Relaxed point defects in KSbP2Se6 (P21)

Each is one defect in a periodic cell, named by the atoms that it adds and removes. Nearby atoms may have rearranged, and its site needn't be the most stable one. Unless it was free, the lattice is the bulk crystal's, which may come from another functional.

One P vacancy (K6P11Sb6Se36, charge -2, atomic moments summing to 0.5 μB), loosely relaxed in r2SCAN+rVV10:
59
Lattice="6.8861 7.9629 0.0232 6.655 0 10.0353 7.1172 -7.9629 -9.9889" pbc="T T T"
P 8.879 -4.024 -8.057
Se 7.347 -5.386 -6.952
Se 10.784 -3.775 -6.853
Sb 9.286 -2.226 -5.268
Se 12.672 -0.721 -5.261
Sb 11.774 1.801 -4.905
Se 7.598 -4.235 -4.83
Se 10.948 -3.272 -3.244
Se 4.092 -3.198 -3.235
P 12.472 -1.678 -3.212
P 5.638 -1.623 -3.211
Se 9.817 0.614 -2.958
Se 16.894 0.558 -3.004
Se 14.312 -2.379 -2.352
Se 13.174 1.603 -2.352
Se 7.443 -2.422 -2.33
Se 6.306 1.633 -2.206
Se 13.266 -6.361 -2.048
P 11.67 0.037 -1.97
P 4.856 0.042 -1.917
P 18.719 0.031 -1.81
Se 9.212 -4.528 -0.051
K 15.16 0.147 -0.132
Se 15.854 -4.777 0.007
K 8.274 -0.077 -0.018
Se 9.173 3.174 0.027
K 5.356 3.905 0.035
K 12.42 3.944 0.005
K 12.474 -3.92 0.061
Se 4.522 -0.698 0.053
Se 11.554 -0.666 0.052
Se 18.347 -0.749 0.165
K 1.24 -0.05 0.178
P 8.907 -3.832 1.94
P 8.893 3.875 2.012
Se 14.613 -2.041 2.142
Se 7.408 -2.3 2.278
Se 7.405 5.487 2.313
Se 6.314 1.447 2.35
Se 13.262 1.587 2.37
Se 10.714 -3.192 3.085
Se 16.719 0.934 3.09
Se 10.697 4.541 3.12
P 15.087 2.398 3.21
Se 2.829 0.265 3.257
Se 9.703 0.71 3.256
P 8.087 2.25 3.352
Sb 8.969 6.002 4.652
Se 12.635 -0.676 4.819
Sb 8.943 -2.232 4.931
Sb 4.476 1.424 4.868
Se 5.981 -0.813 4.959
Sb 11.399 1.724 5.19
Se 14.744 3.299 5.248
Se 7.803 3.177 5.279
Se 10.718 4.804 6.82
P 12.352 6.249 6.95
Se 9.689 0.7 7.003
Se 14.174 5.467 7.842

One P vacancy (K6P11Sb6Se36, charge -4, atomic moments summing to 0.6 μB), loosely relaxed in r2SCAN+rVV10:
59
Lattice="6.8861 7.9629 0.0232 6.655 0 10.0353 7.1172 -7.9629 -9.9889" pbc="T T T"
P 8.375 -4.656 -7.841
Se 6.551 -6.085 -7.636
Se 10.939 -3.815 -6.8
Sb 9.311 -2.5 -5.244
Se 12.886 -0.686 -5.208
Sb 10.859 -5.989 -4.96
Sb 12.059 1.857 -5.044
Se 8.527 -4.833 -4.345
Se 4.1 -3.129 -3.27
P 5.613 -1.563 -3.211
Se 11.018 -3.076 -3.06
P 12.594 -1.571 -3.117
Se 10.103 0.871 -3.057
Se 16.743 0.269 -2.891
Se 14.386 -2.384 -2.262
Se 7.447 -2.232 -2.318
Se 6.289 1.684 -2.178
Se 13.419 1.663 -2.185
Se 13.134 -6.458 -2.067
P 18.676 -0.14 -1.871
P 4.821 0.092 -1.92
P 11.852 0.187 -1.923
K 8.31 0.034 -0.06
K 12.471 4.031 -0.078
Se 9.16 -4.642 -0.02
K 12.363 -3.924 -0.038
Se 9.278 3.222 0.016
Se 15.655 -4.833 0.115
Se 18.351 -0.944 0.12
Se 4.487 -0.639 0.056
Se 11.54 -0.587 0.063
K 5.216 3.799 0.125
K 15.128 -0.21 0.201
K 1.145 -0.086 0.158
P 8.967 -3.864 1.954
P 8.959 3.886 2.014
Se 7.446 -2.301 2.215
Se 6.377 1.443 2.303
Se 13.276 1.608 2.329
Se 7.47 5.476 2.321
Se 14.2 -2.593 2.591
Se 10.698 -3.18 3.105
Se 10.775 4.608 3.089
Se 2.824 0.302 3.249
P 15.054 2.422 3.241
Se 9.736 0.73 3.281
Se 16.663 0.902 3.299
P 8.099 2.252 3.311
Sb 9.072 6.07 4.662
Sb 8.595 -2.1 4.876
Se 5.922 -0.945 4.895
Se 12.629 -0.546 4.857
Sb 11.368 1.828 5.233
Se 7.817 3.178 5.244
Se 14.667 3.329 5.258
Se 10.744 4.669 6.82
P 12.381 6.139 6.87
Se 9.656 0.791 7.005
Se 14.233 5.421 7.79

One Se vacancy (K6P12Sb6Se35, charge +2), loosely relaxed in r2SCAN+rVV10:
59
Lattice="6.8861 7.9629 0.0232 6.655 0 10.0353 7.1172 -7.9629 -9.9889" pbc="T T T"
P 9.1 -3.92 -7.813
Se 6.487 -6.461 -7.698
P 8.461 -5.956 -7.193
Se 10.931 -3.337 -6.773
Se 12.555 -0.785 -5.218
Sb 9.395 -1.769 -5.046
Sb 11.696 1.791 -4.729
Sb 11.966 -6.132 -4.629
P 5.682 -1.679 -3.39
Se 4.114 -3.241 -3.298
P 12.475 -1.676 -3.161
Se 10.893 -3.199 -3.073
Se 9.965 0.792 -2.977
Se 16.893 0.801 -3.004
Se 7.617 -2.501 -2.779
Se 14.374 -2.32 -2.383
Se 13.317 1.588 -2.355
Se 6.353 1.587 -2.288
Se 13.27 -6.307 -2.202
P 4.955 -0.048 -1.988
P 11.816 0.061 -1.894
P 18.653 0.068 -1.854
K 1.461 -0.167 -0.052
K 12.452 3.877 -0.062
Se 9.08 -4.716 -0.015
K 12.341 -3.919 0.043
Se 4.709 -0.83 -0.019
K 8.193 -0.09 0.039
Se 9.14 3.309 -0.028
K 5.521 3.918 -0.014
Se 15.883 -4.307 0.125
Se 11.537 -0.593 0.102
Se 18.42 -0.649 0.131
K 15.063 -0.194 0.251
P 8.838 -3.948 1.95
P 8.881 4.022 1.952
Se 7.379 -2.37 2.332
Se 7.395 5.581 2.324
Se 6.278 1.584 2.421
Se 13.109 1.638 2.454
Se 14.183 -2.597 2.995
Se 10.668 -3.316 3.051
Se 10.694 4.673 3.091
Se 9.706 0.768 3.223
Se 16.577 0.811 3.242
P 8.139 2.316 3.226
Se 2.894 0.655 3.261
P 14.965 2.354 3.281
Se 12.589 -0.597 4.699
Sb 8.92 -2.261 4.839
Se 5.712 -0.639 4.804
Sb 8.917 5.699 4.846
Sb 11.417 1.764 5.191
Se 7.917 3.24 5.274
Se 14.725 3.274 5.307
Se 10.699 4.811 6.839
P 12.289 6.339 6.831
Se 9.759 0.57 6.965
Se 14.121 5.561 7.665

One Se vacancy (K6P12Sb6Se35, charge -2), loosely relaxed in r2SCAN+rVV10:
59
Lattice="6.8861 7.9629 0.0232 6.655 0 10.0353 7.1172 -7.9629 -9.9889" pbc="T T T"
P 8.999 -4.149 -7.881
Se 6.412 -6.388 -7.599
Se 10.934 -3.509 -6.931
Se 9.797 -7.242 -6.749
P 8.166 -5.645 -6.411
Se 12.831 -0.729 -5.239
Sb 11.77 1.706 -5.053
Sb 11.549 -6.198 -5.039
Sb 9.363 -2.638 -4.898
Se 11.11 -3.339 -3.15
Se 4.054 -3.171 -3.225
P 5.624 -1.611 -3.195
P 12.627 -1.601 -3.185
Se 16.84 0.706 -3.051
Se 10.084 0.767 -3
Se 14.533 -2.291 -2.375
Se 7.406 -2.419 -2.319
Se 13.4 1.692 -2.256
Se 13.268 -6.35 -2.209
Se 6.324 1.638 -2.199
P 4.846 0.064 -1.906
P 11.917 0.142 -1.938
P 18.656 0.092 -1.925
K 8.35 -0.056 -0.059
Se 9.218 -4.656 0.005
K 12.538 -3.993 0.004
Se 18.336 -0.723 0.03
Se 11.643 -0.643 0.046
Se 9.17 3.303 -0.035
K 12.434 3.936 -0.001
K 5.409 3.962 0.016
Se 15.953 -4.836 0.132
Se 4.517 -0.703 0.052
K 1.216 -0.038 0.071
K 15.101 -0.066 0.157
P 8.894 4.05 1.941
P 8.909 -3.898 1.965
Se 7.433 -2.325 2.251
Se 6.352 1.555 2.322
Se 7.377 5.573 2.287
Se 14.281 -2.472 2.363
Se 13.179 1.653 2.437
Se 10.7 4.72 3.05
Se 10.708 -3.251 3.11
Se 9.724 0.798 3.228
P 8.147 2.355 3.225
P 15.022 2.389 3.301
Se 16.452 0.718 3.361
Se 5.726 -0.666 4.749
Se 12.637 -0.652 4.837
Sb 8.944 -2.216 4.916
Sb 8.927 5.753 4.898
Sb 11.468 1.729 5.181
Se 7.824 3.296 5.234
Se 14.689 3.358 5.301
Se 10.753 4.775 6.77
P 12.29 6.371 6.772
Se 9.706 0.733 6.983
Se 14.119 5.608 7.663

One Se vacancy (K6P12Sb6Se35, charge -4), loosely relaxed in r2SCAN+rVV10:
59
Lattice="6.8861 7.9629 0.0232 6.655 0 10.0353 7.1172 -7.9629 -9.9889" pbc="T T T"
P 8.938 -3.98 -7.985
Se 6.324 -6.092 -7.819
Se 10.856 -3.49 -6.841
Se 9.42 -6.935 -6.391
P 7.904 -5.231 -6.363
Se 12.932 -0.588 -5.358
Sb 12.201 1.939 -5.205
Sb 9.201 -2.563 -4.969
Sb 11.291 -5.976 -4.731
P 12.373 -1.561 -3.375
Se 4.104 -3.12 -3.272
Se 9.89 -4.398 -3.241
P 5.643 -1.58 -3.205
Se 16.923 0.275 -2.988
Se 10.167 1.058 -3.027
Se 14.375 -2.266 -2.481
Se 13.581 1.761 -2.419
Se 7.445 -2.329 -2.295
Se 6.373 1.658 -2.173
P 11.998 0.272 -2.148
Se 13.248 -6.53 -2.032
P 4.884 0.096 -1.921
P 18.749 -0.203 -1.805
K 12.499 -3.83 -0.241
Se 11.803 -0.514 -0.127
K 8.52 -0.002 -0.137
K 12.468 3.929 -0.08
Se 9.266 -4.536 -0.017
Se 4.536 -0.693 0.037
K 15.216 0.145 0.005
Se 9.265 3.279 0.04
Se 15.958 -4.85 0.102
Se 18.339 -0.967 0.159
K 5.47 3.812 0.163
K 1.253 -0.071 0.283
P 8.974 -3.853 1.975
Se 14.335 -2.209 2.034
P 8.965 3.998 2.037
Se 7.491 -2.26 2.223
Se 6.448 1.381 2.291
Se 13.211 1.717 2.378
Se 7.399 5.47 2.362
Se 10.716 -3.111 3.122
Se 10.765 4.623 3.125
P 8.154 2.274 3.24
Se 9.781 0.746 3.259
Se 16.565 0.855 3.266
P 15.079 2.408 3.251
Sb 8.759 -2.124 4.831
Se 12.713 -0.64 4.825
Se 5.83 -1 4.899
Sb 11.533 1.759 5.131
Sb 8.904 5.634 5.219
Se 7.782 3.154 5.271
Se 14.72 3.371 5.263
P 12.415 6.115 6.886
Se 9.754 0.798 6.981
Se 10.753 4.587 6.956
Se 14.195 5.357 7.859

One Se vacancy (K6P12Sb6Se35, charge +1, atomic moments summing to 0.6 μB), loosely relaxed in r2SCAN+rVV10:
59
Lattice="6.8861 7.9629 0.0232 6.655 0 10.0353 7.1172 -7.9629 -9.9889" pbc="T T T"
P 9.072 -4.049 -7.696
Se 6.518 -6.402 -7.462
Se 10.947 -3.306 -6.784
P 8.404 -5.829 -6.516
Se 12.6 -0.838 -5.231
Sb 9.41 -1.781 -5.077
Sb 11.755 1.727 -4.89
Sb 11.79 -6.283 -4.848
P 5.673 -1.643 -3.395
Se 4.14 -3.238 -3.321
P 12.471 -1.71 -3.157
Se 10.863 -3.198 -3.068
Se 16.871 0.696 -3.025
Se 10 0.782 -3.012
Se 7.597 -2.447 -2.752
Se 14.365 -2.381 -2.382
Se 13.369 1.57 -2.418
Se 6.323 1.617 -2.273
Se 13.26 -6.292 -2.249
P 4.921 -0.019 -1.999
P 11.841 0.076 -1.947
P 18.689 0.09 -1.882
K 12.483 3.866 -0.121
Se 9.1 -4.729 -0.018
Se 4.65 -0.822 -0.04
K 8.236 -0.102 -0.024
K 1.384 0.046 0.012
Se 9.156 3.277 -0.045
K 5.459 3.954 0.001
K 12.389 -3.989 0.07
Se 11.587 -0.573 0.065
Se 18.45 -0.619 0.114
Se 15.832 -4.423 0.242
K 15.073 -0.269 0.234
P 8.846 -3.941 1.938
P 8.893 4.028 1.921
Se 7.395 -2.357 2.286
Se 7.436 5.617 2.272
Se 6.269 1.597 2.393
Se 13.115 1.646 2.425
Se 14.19 -2.592 3.023
Se 10.67 -3.329 3.057
Se 10.714 4.675 3.052
Se 2.909 0.638 3.208
Se 9.683 0.792 3.219
Se 16.559 0.816 3.201
P 8.124 2.354 3.221
P 14.958 2.372 3.273
Se 12.574 -0.562 4.693
Se 5.781 -0.721 4.806
Sb 8.958 5.728 4.805
Sb 8.938 -2.27 4.863
Sb 11.386 1.794 5.185
Se 7.865 3.304 5.238
Se 14.701 3.29 5.302
Se 10.71 4.802 6.83
P 12.315 6.326 6.845
Se 9.726 0.6 6.951
Se 14.148 5.562 7.705

One Se vacancy (K6P12Sb6Se35, charge -1, atomic moments summing to 0.5 μB), loosely relaxed in r2SCAN+rVV10:
59
Lattice="6.8861 7.9629 0.0232 6.655 0 10.0353 7.1172 -7.9629 -9.9889" pbc="T T T"
P 9.03 -4.117 -7.835
Se 6.49 -6.369 -7.484
Se 10.937 -3.463 -6.831
P 8.293 -5.648 -6.386
Se 12.826 -0.732 -5.23
Sb 11.665 -6.316 -5.034
Sb 9.325 -2.296 -5.006
Sb 11.762 1.709 -4.998
Se 4.063 -3.187 -3.236
P 5.633 -1.629 -3.232
P 12.563 -1.63 -3.19
Se 11.027 -3.225 -3.1
Se 16.846 0.694 -3.08
Se 10.029 0.738 -3.009
Se 7.44 -2.441 -2.398
Se 14.441 -2.35 -2.378
Se 13.345 1.643 -2.274
Se 13.26 -6.345 -2.245
Se 6.324 1.634 -2.227
P 4.868 0.043 -1.925
P 11.855 0.103 -1.931
P 18.657 0.088 -1.93
K 8.295 -0.06 -0.05
Se 9.206 -4.681 -0.001
Se 4.557 -0.723 0.035
Se 18.358 -0.679 0.043
K 1.253 -0.005 0.049
Se 9.163 3.294 -0.032
K 12.449 3.934 -0.022
K 5.448 3.969 0.012
K 12.528 -4.018 0.05
Se 11.594 -0.66 0.054
K 15.074 -0.104 0.132
Se 15.967 -4.731 0.165
P 8.888 4.041 1.939
P 8.903 -3.905 1.953
Se 7.438 -2.327 2.242
Se 7.397 5.592 2.281
Se 6.315 1.574 2.36
Se 13.169 1.646 2.426
Se 14.284 -2.46 2.489
Se 10.708 -3.282 3.104
Se 10.701 4.702 3.051
Se 2.754 0.712 3.189
Se 9.706 0.797 3.228
P 8.14 2.357 3.238
Se 16.524 0.784 3.274
P 15.01 2.39 3.276
Se 5.736 -0.764 4.75
Se 12.605 -0.64 4.806
Sb 8.952 -2.235 4.903
Sb 8.94 5.744 4.86
Sb 11.452 1.745 5.187
Se 7.819 3.307 5.24
Se 14.698 3.336 5.288
Se 10.715 4.769 6.803
P 12.281 6.331 6.802
Se 9.714 0.694 6.975
Se 14.118 5.58 7.679

One Se vacancy (K6P12Sb6Se35, charge -3, atomic moments summing to 0.5 μB), loosely relaxed in r2SCAN+rVV10:
59
Lattice="6.8861 7.9629 0.0232 6.655 0 10.0353 7.1172 -7.9629 -9.9889" pbc="T T T"
P 8.979 -4.021 -7.881
Se 6.388 -6.268 -7.71
Se 10.9 -3.46 -6.772
Se 9.649 -7.111 -6.587
P 8.059 -5.484 -6.462
Se 12.887 -0.625 -5.329
Sb 11.866 1.807 -5.121
Sb 9.452 -2.312 -4.781
Sb 11.24 -5.977 -4.739
Se 9.558 -4.518 -3.437
P 12.369 -1.693 -3.376
Se 4.127 -3.054 -3.295
P 5.668 -1.512 -3.219
Se 10.117 0.965 -3.078
Se 16.891 0.281 -2.975
Se 14.372 -2.325 -2.493
Se 13.482 1.663 -2.421
Se 7.48 -2.228 -2.283
Se 6.37 1.718 -2.178
Se 13.21 -6.451 -2.07
P 11.951 0.135 -2.13
P 4.897 0.136 -1.903
P 18.747 -0.152 -1.821
Se 9.304 -4.569 -0.051
K 12.58 -3.884 -0.091
Se 11.668 -0.591 -0.112
K 12.494 3.941 -0.147
K 15.153 -0.02 0.014
K 8.425 0.078 -0.046
Se 9.274 3.327 0.046
Se 4.577 -0.657 0.052
Se 16.051 -4.743 0.166
Se 18.372 -0.901 0.152
K 1.281 -0.046 0.169
K 5.525 3.893 0.164
P 8.992 -3.861 1.929
P 8.972 4.028 2.043
Se 7.49 -2.284 2.194
Se 14.307 -2.315 2.258
Se 6.418 1.454 2.328
Se 13.221 1.687 2.31
Se 7.438 5.534 2.369
Se 10.728 -3.159 3.104
P 8.165 2.296 3.247
P 15.037 2.428 3.21
Se 10.766 4.667 3.159
Se 9.798 0.782 3.274
Se 16.53 0.82 3.254
Sb 8.759 -2.105 4.777
Se 12.738 -0.54 4.838
Se 5.828 -0.9 4.866
Sb 8.936 5.65 5.138
Sb 11.509 1.821 5.207
Se 14.719 3.374 5.231
Se 7.793 3.193 5.269
P 12.415 6.176 6.846
Se 10.767 4.642 6.94
Se 9.749 0.818 7.002
Se 14.219 5.416 7.784

One interstitial K atom (K7P12Sb6Se36, charge +1), relaxed in r2SCAN+rVV10:
61
Lattice="6.8861 7.9629 0.0232 6.655 0 10.0353 7.1172 -7.9629 -9.9889" pbc="T T T"
P 8.963 -3.812 -8.04
Se 6.443 -6.308 -7.607
Se 10.864 -3.248 -7.042
P 8.288 -5.561 -6.767
Se 9.825 -7.16 -6.716
Se 12.771 -0.728 -5.295
Sb 9.174 -2.251 -5.074
Sb 11.692 1.702 -4.874
Sb 11.707 -6.195 -4.773
Se 8.033 -4.652 -4.737
Se 4.15 -3.299 -3.321
P 5.695 -1.728 -3.265
P 12.511 -1.66 -3.281
Se 10.982 -3.259 -3.229
Se 9.955 0.683 -3.042
Se 16.823 0.74 -3.014
Se 7.549 -2.427 -2.386
Se 14.371 -2.358 -2.423
Se 13.213 -6.289 -2.257
Se 13.275 1.551 -2.336
P 11.781 0.013 -1.964
Se 6.275 1.486 -1.981
P 4.843 -0.169 -1.922
P 18.631 0.098 -1.881
Se 15.681 -4.363 -0.069
Se 4.399 -1.157 -0.061
K 5.851 4.348 -0.097
Se 9.089 -4.726 -0.007
K 12.314 -3.973 -0.005
Se 11.556 -0.706 0.028
Se 9.161 3.301 0.034
K 12.487 3.735 -0.021
Se 18.325 -0.599 0.108
K 8.34 -0.116 0.07
K 15.018 -0.085 0.109
K 1.131 -0.044 0.091
K 4.255 1.803 0.668
P 8.865 -3.963 1.963
P 8.967 4.033 2.02
Se 7.411 -2.378 2.323
Se 7.447 5.547 2.442
Se 14.158 -2.284 2.461
Se 6.529 1.464 2.541
Se 13.133 1.618 2.541
Se 10.709 -3.33 3.046
Se 10.773 4.712 3.121
Se 9.886 0.775 3.282
Se 16.547 0.753 3.267
P 8.321 2.326 3.332
P 15.017 2.339 3.318
Sb 8.99 -2.27 4.829
Se 5.665 -0.661 4.785
Se 12.685 -0.63 4.844
Sb 8.997 5.694 4.973
Sb 11.5 1.73 5.269
Se 7.973 3.248 5.341
Se 14.77 3.286 5.333
P 12.307 6.379 6.828
Se 10.791 4.774 6.89
Se 9.73 0.59 7.001
Se 14.216 5.723 7.614

One interstitial Sb atom (K6P12Sb7Se36, charge +1), loosely relaxed in r2SCAN+rVV10:
61
Lattice="6.8861 7.9629 0.0232 6.655 0 10.0353 7.1172 -7.9629 -9.9889" pbc="T T T"
P 9.288 -4.16 -8.097
Se 6.405 -6.227 -7.604
Se 11.279 -4.033 -7.137
P 8.349 -5.672 -6.753
Sb 10.687 -1.385 -6.792
Se 13.076 -0.516 -5.145
Sb 11.652 -6.418 -4.867
Sb 12.279 2.126 -4.886
Se 7.984 -4.779 -4.768
Sb 9.163 -1.585 -4.331
Se 3.947 -3.262 -3.287
Se 11.054 -3.081 -3.238
P 5.536 -1.743 -3.153
P 12.653 -1.542 -3.173
Se 16.75 0.609 -3.053
Se 9.957 0.691 -3.095
Se 13.132 -6.413 -2.292
Se 14.423 -2.357 -2.276
Se 6.336 1.484 -2.298
Se 7.214 -2.608 -2.08
Se 13.09 1.787 -2.144
P 4.783 -0.013 -1.922
P 18.561 -0.037 -1.919
P 11.768 0.068 -1.891
Se 15.905 -4.893 -0.052
Se 9.114 -4.469 -0.065
K 5.53 3.811 -0.118
K 12.437 -3.938 -0.017
K 8.272 -0.061 -0.043
K 15.147 0.2 0.03
Se 9.065 3.267 -0.036
Se 18.309 -0.768 0.073
Se 4.437 -0.671 0.065
Se 11.532 -0.659 0.085
K 1.14 -0.15 0.055
K 12.236 3.996 0.203
P 8.804 -3.742 1.91
P 8.819 3.92 1.968
Se 7.353 -2.163 2.252
Se 14.873 -2.238 2.289
Se 6.333 1.354 2.359
Se 13.182 1.589 2.423
Se 7.352 5.485 2.353
Se 10.627 -3.084 3.039
Se 16.752 1.295 3.016
Se 10.649 4.537 3.095
Se 2.671 0.625 3.211
Se 9.743 0.708 3.208
P 8.114 2.196 3.238
P 14.941 2.541 3.235
Sb 8.852 -2.114 4.837
Se 5.595 -0.864 4.751
Se 12.613 -0.814 4.855
Sb 8.936 5.552 4.903
Sb 11.511 1.64 5.191
Se 14.566 3.449 5.24
Se 7.786 3.145 5.254
Se 10.699 4.621 6.845
P 12.219 6.225 6.822
Se 9.681 0.691 6.947
Se 14.09 5.569 7.67

One interstitial Sb atom (K6P12Sb7Se36, charge +3), relaxed in r2SCAN+rVV10:
61
Lattice="6.8861 7.9629 0.0232 6.655 0 10.0353 7.1172 -7.9629 -9.9889" pbc="T T T"
P 9.069 -3.943 -7.985
Se 6.421 -6.392 -7.614
Se 10.892 -3.332 -6.85
P 8.286 -5.707 -6.844
Se 12.741 -0.783 -5.198
Sb 9.089 -2.198 -5.05
Sb 11.033 -5.819 -4.819
Se 8.323 -4.863 -4.714
Sb 11.648 1.625 -4.726
P 5.558 -1.565 -3.259
Se 3.99 -3.107 -3.222
P 12.503 -1.717 -3.175
Se 10.864 -3.227 -3.054
Se 9.916 0.566 -3.004
Se 16.732 0.704 -2.847
Se 7.434 -2.319 -2.469
Se 14.359 -2.46 -2.37
Se 13.26 -6.374 -2.321
Se 13.177 1.549 -2.251
Se 6.562 1.629 -2.342
P 11.747 -0.05 -1.861
P 18.606 -0.009 -1.91
P 5.035 0.148 -1.888
Se 9.165 -4.934 -0.106
Se 9.083 3.497 -0.093
K 12.423 3.962 -0.071
Se 15.98 -4.547 0.036
K 12.457 -4.042 -0.024
K 8.299 0.049 0.044
K 5.538 3.906 -0.006
Se 11.506 -0.783 0.116
Se 18.453 -0.701 0.083
Se 4.714 -0.625 0.058
K 1.389 0.031 0.064
K 15.045 -0.248 0.153
P 8.947 -4.107 1.824
P 8.87 4.14 1.91
Se 7.579 -2.431 2.154
Se 6.316 1.567 2.326
Se 7.411 5.717 2.371
Se 13.116 1.654 2.467
Se 14.203 -2.445 2.554
Se 10.841 -3.554 2.925
Se 10.682 4.735 3.077
Se 2.768 0.731 3.168
P 8.075 2.456 3.156
Se 16.523 0.646 3.303
Se 9.726 0.961 3.259
P 15.05 2.28 3.258
Sb 9.175 -2.366 4.536
Se 5.394 -0.694 4.677
Se 12.423 -0.66 4.74
Sb 8.878 5.775 4.815
Sb 11.691 1.908 5.004
Se 14.845 3.314 5.242
Se 7.657 3.403 5.164
Sb 7.742 0.264 5.904
P 12.13 6.319 6.691
Se 10.749 4.681 6.872
Se 9.949 1.286 7.241
Se 14.223 5.952 7.422

One interstitial Sb atom (K6P12Sb7Se36, charge +5), loosely relaxed in r2SCAN+rVV10:
61
Lattice="6.8861 7.9629 0.0232 6.655 0 10.0353 7.1172 -7.9629 -9.9889" pbc="T T T"
P 9.123 -3.843 -8.157
Sb 12.084 -1.056 -7.807
Se 6.545 -6.206 -7.697
Se 11.073 -3.409 -7.019
P 8.449 -5.57 -6.843
Se 9.992 0.776 -6.495
Se 12.993 -0.333 -5.07
Sb 11.669 -6.334 -4.986
Sb 8.913 -2.134 -4.864
Se 8.191 -4.728 -4.778
Sb 11.83 2.211 -4.408
Se 11.02 -3.069 -3.286
P 5.616 -1.717 -3.278
P 12.525 -1.47 -3.192
Se 4.034 -3.244 -3.086
Se 16.794 0.537 -3.053
Se 10.014 0.911 -2.93
Se 7.568 -2.407 -2.467
Se 6.523 1.469 -2.464
Se 14.354 -2.293 -2.31
Se 13.286 1.773 -2.152
P 4.979 0.003 -1.982
Se 13.134 -6.527 -1.86
P 18.581 -0.109 -1.949
P 11.79 0.16 -1.807
Se 17.836 -1.477 -0.275
Se 15.954 -4.589 -0.098
K 1.667 -0.039 -0.147
K 5.532 3.487 -0.109
Se 9.146 -4.644 -0.042
K 12.379 -3.863 -0.017
Se 4.842 -0.692 0.021
Se 8.959 3.252 0.004
K 8.261 -0.107 0.149
K 15.007 0.116 0.136
Se 11.575 -0.586 0.155
K 12.282 3.929 0.165
P 8.929 -3.987 1.956
P 8.731 3.969 1.973
Se 14.373 -2.273 2.328
Se 7.512 5.946 2.27
Se 7.417 -2.436 2.401
Se 6.189 1.529 2.532
Se 13.149 1.594 2.498
Se 10.731 -3.256 3.05
Se 10.467 4.798 3.034
Se 2.8 0.751 3.135
Se 9.632 0.839 3.257
P 15.041 2.297 3.282
P 8.029 2.339 3.365
Sb 8.925 -2.229 4.743
Se 12.505 -0.844 4.711
Se 5.724 -0.747 4.77
Sb 11.566 1.681 5.176
Sb 8.866 5.68 5.21
Se 14.85 3.265 5.307
Se 7.668 3.295 5.355
Se 10.762 4.592 6.764
P 12.311 6.207 6.773
Se 9.808 0.682 6.981
Se 14.105 5.439 7.673

One interstitial Sb atom (K6P12Sb7Se36, charge -1), relaxed in r2SCAN+rVV10:
61
Lattice="6.8861 7.9629 0.0232 6.655 0 10.0353 7.1172 -7.9629 -9.9889" pbc="T T T"
P 8.922 -3.543 -8.107
Se 6.557 -6.133 -7.58
Se 10.782 -2.859 -7.008
P 8.348 -5.207 -6.736
Se 12.926 -0.565 -5.285
Sb 9.028 -1.839 -5.229
Sb 11.816 1.872 -4.969
Se 7.872 -4.204 -4.786
Sb 12.033 -5.916 -4.244
Se 10.83 -2.934 -3.302
P 12.535 -1.519 -3.285
Se 4.007 -3.26 -3.141
P 5.567 -1.708 -3.131
Se 10.016 0.891 -3.099
Se 16.945 0.729 -2.947
Se 14.273 -2.387 -2.37
Se 13.308 1.786 -2.351
Se 6.397 1.509 -2.311
Se 7.383 -2.43 -2.231
P 11.837 0.216 -2.023
P 4.84 0.031 -1.935
Se 13.285 -6.415 -1.556
P 18.66 -0.001 -1.643
K 8.373 -0.191 -0.122
K 15.096 0.164 -0.103
K 5.424 3.687 -0.068
Se 9.126 -4.522 0.041
Se 15.835 -4.374 -0.013
Se 11.601 -0.462 -0.017
Se 9.199 3.082 -0.019
K 12.33 -3.741 0.051
Se 4.48 -0.629 0.064
K 12.378 3.993 0.114
Se 18.169 -0.959 0.197
K 1.171 -0.324 0.375
P 8.831 -3.837 2.037
P 8.836 3.658 1.992
Se 14.186 -1.906 2.244
Se 6.496 1.093 2.193
Se 7.371 -2.267 2.379
Se 7.246 5.106 2.36
Se 13.2 1.595 2.458
Se 3.108 -0.59 2.917
Sb 3.684 1.855 3.021
Se 10.654 -3.227 3.17
Se 9.845 0.499 3.229
Se 16.645 0.915 3.18
Se 10.645 4.22 3.182
P 8.17 1.952 3.258
P 15.013 2.407 3.312
Sb 8.997 5.68 4.751
Se 12.517 -0.849 4.862
Sb 8.902 -2.205 4.999
Se 5.987 -0.4 5.074
Sb 11.465 1.634 5.157
Se 7.864 2.832 5.247
Se 14.657 3.325 5.321
Se 10.877 4.853 6.7
P 12.406 6.428 6.942
Se 9.693 0.732 6.995
Se 14.172 5.531 7.831

One interstitial Sb atom (K6P12Sb7Se36, charge -3), loosely relaxed in r2SCAN+rVV10:
61
Lattice="6.8861 7.9629 0.0232 6.655 0 10.0353 7.1172 -7.9629 -9.9889" pbc="T T T"
P 9.544 -3.779 -8.731
Sb 12.001 -1.17 -7.964
Se 6.449 -6.134 -7.541
P 8.545 -5.536 -7.047
Se 10.184 0.416 -6.98
Se 11.512 -3.21 -6.406
Sb 9.258 -2.308 -5.424
Sb 11.712 1.688 -5.149
Se 13.258 -0.43 -4.982
Se 8.41 -4.8 -4.879
Sb 11.396 -6.293 -4.793
Se 3.938 -3.122 -3.153
P 5.613 -1.686 -3.206
P 12.581 -1.478 -3.088
Se 9.975 0.728 -3.067
Se 10.985 -2.953 -3.007
Se 16.695 0.6 -2.942
Se 13.094 -6.283 -2.354
Se 7.402 -2.494 -2.351
Se 6.49 1.55 -2.398
Se 14.422 -2.299 -2.283
Se 13.183 1.904 -2.148
P 4.93 0.082 -2.001
P 11.803 0.265 -1.901
P 18.528 0.165 -1.655
Se 15.576 -4.949 -0.431
K 8.306 -0.151 -0.122
K 12.415 -3.895 -0.011
Se 4.662 -0.534 0.032
K 1.364 -0.055 0.043
Se 9.386 3.056 0.029
K 5.539 3.468 0.019
Se 17.26 -2.012 0.059
Se 11.556 -0.515 0.096
K 12.469 4.134 0.135
Se 9.093 -4.558 0.193
K 14.877 0.192 0.175
P 9.04 3.85 1.975
Se 7.564 5.438 2.103
P 8.736 -3.821 2.175
Se 14.522 -2.456 2.249
Se 7.384 -2.113 2.346
Se 6.396 1.423 2.412
Se 13.137 1.775 2.579
Se 10.583 -3.13 3.233
Se 2.694 0.539 3.223
Se 9.758 0.679 3.222
Se 10.787 4.522 3.194
P 8.184 2.241 3.273
P 14.986 2.512 3.595
Se 12.609 -0.788 4.793
Se 5.567 -0.731 4.921
Sb 8.856 -2.024 5.019
Sb 11.554 1.696 5.003
Sb 9.035 5.623 5.018
Se 7.841 3.203 5.26
Se 14.342 3.737 5.397
Se 10.741 4.693 6.864
Se 9.766 0.737 6.977
P 12.148 6.432 7.023
Se 13.97 5.678 7.924
